Relaxed crystal structures

Li3AuS2 (Ibam), relaxed in r2SCAN+rVV10:
{"group": "Ibam", "cell": {"a": 5.757, "b": 11.209, "c": 6.255}, "sites": [["Li", "4a", 0, 0, 0.25], ["Li", "8g", 0, 0.2729, 0.25], ["Au", "4d", 0.5, 0, 0], ["S", "8j", 0.2054, 0.1414, 0]]}
